Relaxed structures: CaPt on amorphous ZrO2

The learned potential PET-MAD made the oxide and the electrode by melting and quenching. DFT then relaxed the atoms toward forces of 0.1 eV/Å.

A periodic stack of oxide and electrode (Ca21O84Pt20Zr42), relaxed in r2SCAN:
167
Lattice="10.5 0 0 0 10.5 0 0 0 25.065" pbc="T T T"
Zr 3.896 10.173 0.338
Zr 7.683 1.665 0.354
Zr 6.724 8.366 0.465
Zr 3.377 3.12 0.613
O 7.231 3.715 0.782
O 10.082 4.699 0.751
O 5.643 6.582 0.927
O 1.541 2.339 1.069
O 7.098 10.298 1.063
Zr 9.572 6.531 1.176
O 2.092 9.994 1.204
O 9.491 2.166 1.309
O 4.412 1.375 1.582
O 2.405 7.34 1.592
O 4.905 8.916 1.685
O 10.282 10.122 1.9
O 3.806 4.556 1.955
O 8.026 8.144 2.119
Zr 4.156 7.05 2.329
O 7.303 1.759 2.579
Zr 8.477 3.593 2.608
O 8.32 5.641 2.65
Zr 0.64 1.666 2.785
Zr 1.438 8.75 2.751
Zr 8.369 10.236 2.756
O 10.447 7.372 2.885
Zr 5.358 1.127 3.359
O 2.454 2.527 3.627
O 10.274 3.382 3.588
O 3.24 8.392 3.79
O 1.391 0.115 4.008
Zr 3.657 4.239 3.989
Zr 8.639 7.117 4.042
O 6.599 10.13 3.983
O 4.819 6.01 4.112
O 5.378 2.923 4.213
O 2.069 5.442 4.195
O 8.986 9.165 4.513
O 7.958 3.733 4.611
O 4.001 0.439 4.862
O 9.751 5.908 5.208
O 7.085 7.559 5.294
O 1.042 8.423 5.367
Zr 2.465 1.711 5.499
Zr 10.416 10.293 5.587
Zr 9.844 3.797 5.691
Zr 1.306 6.39 5.657
Zr 3.182 9.141 5.654
O 0.391 1.968 5.807
Zr 7.119 9.744 5.901
Zr 6.601 3.179 5.977
O 3.379 3.379 5.959
Zr 5.357 6.809 6.006
O 6.611 1.202 6.37
O 3.25 7.003 6.364
O 5.13 8.895 6.487
O 5.721 4.884 6.711
O 2.021 10.497 6.733
O 0.842 4.872 6.923
O 8.852 10.244 6.865
O 8.388 3.464 7.078
Ca 3.52 4.593 7.835
Ca 8.288 1.452 8.316
Ca 6.889 5.194 8.93
Ca 1.755 0.063 9.104
Ca 5.2 8.701 9.11
Ca 0.342 5.004 9.215
Pt 0.294 2.274 9.886
Pt 5.436 2.949 9.91
Pt 2.703 3.388 10.204
Pt 6.575 0.602 10.417
Pt 4.369 5.586 10.362
Pt 2.981 8.094 10.53
Pt 9.262 0.354 10.861
Ca 8.329 3.214 11.482
Ca 7.818 8.176 11.479
Pt 9.426 5.77 11.612
Ca 4.292 10.279 12.096
Ca 1.993 5.708 12.229
Pt 5.064 7.314 12.229
Ca 0.704 9.085 12.237
Ca 1.08 2.29 12.479
Ca 4.976 3.648 12.576
Ca 7.567 0.605 13.176
Pt 10.055 6.954 13.926
Pt 9.74 4.253 13.966
Pt 3.177 8.311 14.067
Ca 7.18 6.175 14.227
Pt 4.096 5.75 14.324
Pt 5.865 9.01 14.262
Pt 2.521 0.497 14.396
Pt 2.884 3.213 14.51
Pt 5.034 1.42 14.593
Pt 7.459 3.064 14.569
Pt 8.532 9.004 14.709
Pt 0.731 9.103 15.023
Ca 1.598 5.871 15.545
Ca 0.314 1.972 15.653
Ca 5.06 3.752 16.243
Ca 7.048 0.625 16.364
Ca 3.86 9.451 16.518
Ca 9.453 8.021 17.14
O 1.58 5.868 17.84
O 0.297 2.678 17.879
O 5.06 3.033 18.428
O 9.394 5.982 18.543
O 7.523 7.933 18.455
O 3.206 8.585 18.638
O 7.689 1.252 18.675
Zr 0.196 4.508 18.737
O 9.424 9.874 18.687
O 5.502 10.142 18.707
Zr 9.741 1.467 19.184
O 2.99 1.392 19.3
Zr 2.667 6.744 19.268
Zr 7.376 9.664 19.375
Zr 6.657 2.865 19.552
O 4.156 5.423 19.576
Zr 3.396 3.259 19.782
Zr 8.067 6.602 19.925
Zr 3.857 10.163 19.902
O 9.394 3.428 20.075
O 7.067 4.776 20.141
O 1.646 4.569 20.151
O 1.286 7.668 20.452
Zr 0.059 9.484 20.486
O 6.222 7.21 20.748
O 8.859 8.292 20.86
O 5.038 3.406 20.98
O 1.965 10.1 21.142
O 9.567 0.766 21.165
O 6.798 9.964 21.307
Zr 5.331 5.526 21.398
O 4.006 8.627 21.423
O 7.237 2.138 21.461
O 4.396 0.83 21.679
O 2.694 2.911 21.836
O 8.783 5.893 21.854
O 3.246 6.152 21.93
Zr 8.574 3.811 21.991
Zr 2.157 8.076 22.318
Zr 5.798 8.505 22.393
Zr 1.786 4.779 22.456
Zr 8.165 0.427 22.614
Zr 2.445 0.999 22.568
O 10.48 3.955 22.727
O 0.103 9.098 22.688
Zr 5.309 2.357 22.791
O 6.671 4.299 22.783
O 0.848 6.58 22.962
Zr 9.348 7.474 23.041
O 5.614 6.591 23.187
O 7.677 8.754 23.462
O 8.722 2.575 23.712
O 6.531 1.133 23.781
O 0.878 1.275 23.791
O 2.459 9.559 23.793
O 3.745 1.447 24.156
O 5.179 9.124 24.221
O 4.79 3.792 24.316
O 2.057 4.035 24.319
O 9.065 0.218 24.464
Zr 0.137 3.084 24.687
Zr 6.343 5.16 24.686
O 8.05 6.528 24.75
Zr 0.415 9.956 24.814
O 10.227 8.012 24.989

A periodic stack of oxide and electrode (Ca21O84Pt20Zr42), relaxed in r2SCAN:
167
Lattice="10.5 0 0 0 10.5 0 0 0 24.6136" pbc="T T T"
O 0.814 1.045 0.121
Zr 7.886 3.066 0.09
O 9.222 4.733 0.124
Zr 4.061 8.661 0.096
Zr 1.684 5.917 0.275
Zr 2.163 2.519 0.381
O 6.033 2.144 0.52
O 8.584 1.17 0.617
O 6.674 4.771 0.857
O 4.936 6.895 0.941
O 6.93 9.076 0.877
O 2.231 7.793 1.044
O 8.214 6.962 1.436
Zr 4.917 4.024 1.471
O 2.616 4.468 1.468
O 3.555 1.651 1.623
O 9.56 9.508 1.708
Zr 5.416 0.634 1.851
Zr 10.084 1.156 2.035
O 0.498 6.102 2.047
Zr 9.057 5.253 2.149
O 4.306 9.254 2.123
O 8.738 3.123 2.165
O 1.147 2.46 2.345
Zr 0.786 8.336 2.441
Zr 7.829 8.669 2.774
O 1.23 10.288 2.781
O 5.654 2.759 2.853
O 6.974 0.069 3.018
Zr 4.315 7.304 2.96
O 4.526 5.207 3.173
O 6.317 7.411 3.288
Zr 2.605 1.143 3.469
Zr 1.678 4.557 3.509
O 2.265 7.675 3.746
O 9.661 7.835 3.728
O 10.235 4.388 3.843
O 7.704 5.038 3.906
O 4.567 0.682 4.027
O 9.607 1.339 4.043
O 3.001 3.081 4.01
Zr 8.565 3.109 4.359
Zr 4.939 3.234 4.717
O 7.583 9.035 4.935
Zr 6.48 6.295 5.046
Zr 6.313 0.158 5.069
O 4.533 7.216 5.093
O 6.889 2.105 5.218
O 2.079 5.285 5.334
O 1.969 0.94 5.399
Zr 2.526 7.341 5.729
Zr 9.356 8.039 5.723
O 5.621 4.736 5.899
Zr 0.087 1.161 6.098
O 9.471 2.998 6.168
O 4.255 2.363 6.362
O 7.874 6.786 6.433
O 9.912 9.795 6.367
O 0.533 7.199 6.505
O 2.669 9.092 6.627
O 5.322 10.21 6.725
Zr 3.433 0.59 7.028
Ca 0.627 4.585 7.331
Ca 4.651 4.125 7.882
Ca 8.2 2.451 8.194
Ca 0.945 8.986 8.214
Pt 0.783 1.476 8.439
Ca 7.909 6.576 8.736
Ca 5.682 9.589 9.03
Pt 2.56 3.081 9.405
Pt 5.332 1.916 9.451
Pt 3.033 0.277 9.562
Pt 9.48 0.059 9.701
Pt 9.31 4.491 9.886
Pt 6.614 4.293 10.126
Pt 1.334 5.292 10.219
Pt 10.346 7.495 10.255
Pt 3.971 4.951 10.608
Pt 7.891 8.73 10.63
Pt 5.883 6.911 10.729
Ca 0.315 2.491 11.184
Ca 2.954 7.755 11.231
Ca 7.526 1.476 11.323
Ca 3.847 1.943 11.801
Ca 8.846 6.216 12.159
Ca 10.292 9.649 12.395
Ca 5.607 4.923 12.849
Ca 6.307 8.843 12.963
Ca 2.109 4.941 13.211
Pt 9.3 1.814 13.659
Pt 6.416 1.405 13.915
Pt 1.424 2.093 13.897
Pt 4.058 7.184 14.132
Pt 1.339 7.738 14.102
Pt 9.104 7.83 14.386
Pt 4.064 2.533 14.455
Ca 2.981 10.112 14.659
Ca 7.585 3.48 15.417
Ca 8.451 10.365 15.409
Pt 4.88 4.792 15.653
Ca 6.673 7.165 16.108
Ca 2.794 6.903 16.697
Ca 2.292 2.996 16.819
O 7.681 0.264 17.507
O 7.649 3.153 17.593
O 5.073 7.041 17.857
O 8.068 8.115 18.099
O 2.891 4.925 18.202
Zr 4.975 4.891 18.155
O 0.442 3.472 18.383
O 2.457 1.557 18.523
Zr 6.722 1.616 18.694
O 1.452 7.154 18.666
O 0.333 10.219 18.732
O 5.09 0.32 18.844
O 5.046 2.943 18.917
O 9.604 5.683 18.92
Zr 4.941 8.75 18.857
Zr 8.843 9.902 18.944
Zr 8.911 3.779 19.007
O 9.203 1.631 19.314
Zr 1.204 5.235 19.326
Zr 1.827 8.992 19.408
O 6.774 5.306 19.55
Zr 0.782 1.735 19.746
Zr 8.07 6.919 19.689
Zr 3.818 1.542 20.041
O 7.435 0.231 20.267
O 7.367 2.967 20.316
O 6.37 8.115 20.342
O 3.705 8.296 20.357
O 9.054 8.551 20.529
O 2.19 3.058 20.646
O 2.244 0.275 20.733
O 9.996 3.554 20.861
O 4.305 5.447 21.287
O 1.652 5.604 21.288
O 1.175 8.305 21.321
Zr 6.115 4.414 21.421
O 9.067 6.045 21.534
O 10.413 0.888 21.563
Zr 8.507 1.73 21.554
O 4.582 2.907 21.562
O 5.037 0.319 21.697
Zr 2.945 7.311 21.899
Zr 6.409 9.351 21.909
Zr 3.01 4.133 22.209
Zr 9.891 7.805 22.257
Zr 10.053 4.612 22.692
Zr 1.408 0.081 22.779
O 7.656 0.261 22.846
O 6.774 2.829 22.799
O 6.712 5.569 22.882
O 2.805 1.565 23.195
O 9.229 2.81 23.173
O 5.329 8.071 23.183
O 7.971 8.134 23.194
O 2.721 9.003 23.204
Zr 5.025 1.712 23.304
O 3.14 6.132 23.549
O 0.279 6.476 23.542
O 10.325 9.366 23.525
O 1.368 4.034 23.65
O 4.05 3.502 24.118
Zr 8.535 9.791 24.444
O 4.84 0.018 24.501
Zr 6.731 6.792 24.476

A periodic stack of oxide and electrode (Ca21O84Pt20Zr42), relaxed in r2SCAN:
167
Lattice="10.5 0 0 0 10.5 0 0 0 24.7592" pbc="T T T"
Zr 3.671 7.121 0.299
Zr 8.935 8.79 0.293
Zr 7.141 5.408 0.425
O 4.987 8.709 0.368
O 2.725 0.125 0.458
Zr 10.015 3.679 0.649
O 8.689 1.972 0.708
O 1.343 2.397 0.718
Zr 6.612 1.958 1.04
O 5.205 6.017 0.985
O 2.046 8.089 1.017
O 7.435 7.453 1.123
O 0.141 10.24 1.178
O 0.984 4.786 1.43
O 9.909 7.535 1.507
O 5.46 0.406 1.587
O 6.273 3.832 1.592
O 8.018 9.866 1.805
O 3.428 3.649 1.906
O 8.676 4.883 1.85
Zr 6.083 9.053 2.143
Zr 1.087 6.6 2.188
Zr 2.111 9.84 2.263
Zr 9.406 0.877 2.602
O 3.203 6.416 2.604
O 10.149 2.781 2.679
Zr 4.793 4.984 2.719
Zr 1.823 2.67 2.769
Zr 8.354 6.811 2.993
O 7.518 1.798 3.067
O 3.915 9.094 3.108
O 3.187 1.1 3.158
O 0.859 0.626 3.515
Zr 7.619 3.906 3.454
O 6.37 7.629 3.578
O 10.336 6.218 3.679
O 1.514 8.252 3.774
O 5.651 3.566 3.998
O 6.223 10.224 4.115
O 1.847 3.831 4.378
Zr 3.442 7.38 4.523
O 8.01 5.51 4.592
O 8.752 8.154 4.623
Zr 4.206 0.158 4.652
O 9.18 0.669 4.713
O 4.457 5.629 4.784
Zr 7.258 1.216 5.185
Zr 0.142 7.441 5.272
Zr 6.833 8.453 5.478
Zr 0.57 0.593 5.643
O 7.834 3.138 5.622
O 4.607 8.672 5.604
O 5.13 1.682 5.841
O 2.027 6.535 5.769
O 2.592 0.409 5.864
Zr 4.901 3.879 5.885
Zr 1.36 4.383 6.157
O 10.173 5.652 6.31
O 0.322 9.227 6.366
O 7.252 10.182 6.539
Zr 8.1 5.092 6.637
O 0.547 2.428 6.655
O 7.176 6.994 6.771
O 3.147 3.768 6.936
O 6.105 4.604 7.175
Ca 3.348 1.495 7.788
Ca 0.698 8.586 8.56
Ca 6.03 6.351 8.687
Ca 7.136 10.312 8.789
Ca 10.068 2.605 8.867
Pt 8.951 5.446 9.176
Pt 1.846 0.273 9.984
Pt 4.353 10.317 10.053
Pt 8.576 7.988 10.204
Pt 9.685 10.47 10.158
Pt 5.742 1.944 10.522
Pt 7.035 4.225 10.471
Pt 0.476 6.622 10.612
Pt 5.863 8.329 10.584
Ca 2.565 4.358 10.899
Pt 8.363 2.012 11.185
Pt 5.086 5.671 11.444
Pt 0.611 1.99 11.538
Ca 3.091 7.916 11.499
Ca 9.646 4.537 11.986
Ca 6.89 10.335 12.264
Ca 3.52 1.273 12.394
Ca 10.47 9.054 12.382
Ca 7.263 6.926 12.748
Ca 6.471 3.316 13.194
Pt 1.355 5.951 13.163
Pt 1.689 3.326 13.738
Ca 9.629 1.845 14.062
Ca 3.885 5.567 14.097
Pt 2.03 8.242 14.247
Pt 1.759 0.396 14.304
Pt 9.589 7.19 14.339
Pt 8.641 4.6 14.655
Pt 7.727 9.215 14.761
Pt 6.159 0.937 14.858
Ca 4.487 9.248 15.504
Ca 3.469 2.125 15.796
Ca 10.445 9.363 15.977
Ca 0.71 5.645 16.139
Ca 7.608 6.756 16.482
Ca 7.364 2.955 16.738
O 7.733 4.974 17.931
O 1.789 7.09 17.874
O 4.333 9.033 17.867
O 2.942 2.095 18.074
O 0.08 9.823 18.097
O 0.476 4.373 18.249
O 5.895 7.048 18.35
O 3.819 5.225 18.413
O 5.917 3.072 18.688
Zr 2.348 3.855 18.737
Zr 3.401 0.214 18.819
O 8.66 2.429 18.915
Zr 3.553 7.303 18.876
O 7.752 10.42 18.909
Zr 5.943 5.104 19.06
Zr 6.233 9.015 19.114
Zr 0.433 7.918 19.165
Zr 9.198 4.604 19.311
Zr 9.766 0.546 19.401
O 5.306 0.381 19.496
O 2.256 9.155 19.503
Zr 6.884 1.687 19.789
O 0.77 1.722 20.134
O 9.924 6.405 20.25
O 4.715 8.32 20.437
O 7.35 4.912 20.531
O 10.182 9.291 20.527
O 2.435 3.976 20.683
O 2.357 7.008 20.673
O 4.899 5.576 20.891
O 7.23 8.444 20.88
O 8.52 0.742 21.296
O 9.659 3.933 21.252
Zr 2.904 9.037 21.524
O 6.683 2.446 21.64
Zr 0.928 2.942 21.705
Zr 8.829 9.227 21.989
Zr 3.1 5.575 22.088
Zr 6.139 4.358 22.205
Zr 9.871 5.799 22.346
Zr 5.854 8.005 22.387
O 1.129 5.003 22.583
O 4.668 9.779 22.582
O 1.625 9.957 22.722
O 4.263 4.006 22.814
O 3.803 7.403 22.925
Zr 8.145 1.787 23.106
O 2.217 2.153 23.107
O 9.759 7.716 23.054
O 6.488 6.146 23.226
O 10.181 2.402 23.402
O 7.372 8.751 23.465
O 9.42 10.394 23.641
O 7.136 3.552 23.916
O 6.715 0.79 24.04
Zr 0.919 0.68 24.132
O 9.171 5.132 24.118
O 2.903 5.432 24.294
Zr 4.623 0.17 24.385
Zr 3.131 3.372 24.558
O 4.688 2.193 24.718
